Relaxed surfaces of SIn2 (P63/mmc)

Miller indices refer to the conventional cell with roughly a = 3.8 Å, c = 12.5 Å. A slab's termination, or an adsorbate's site, needn't be the most stable one. Unless it was free, the lattice is the bulk crystal's, which may come from another functional.

A (0001) slab (4 In and 2 S atoms), relaxed in r2SCAN:
6
Lattice="3.9487 0 0 -1.9743 3.4197 0 0 0 23.5735" pbc="T T F"
In 1.974 1.14 7.011
S 0 0 8.779
In 1.974 1.14 10.512
In 0 2.28 13.061
S 0 0 14.795
In 0 2.28 16.562
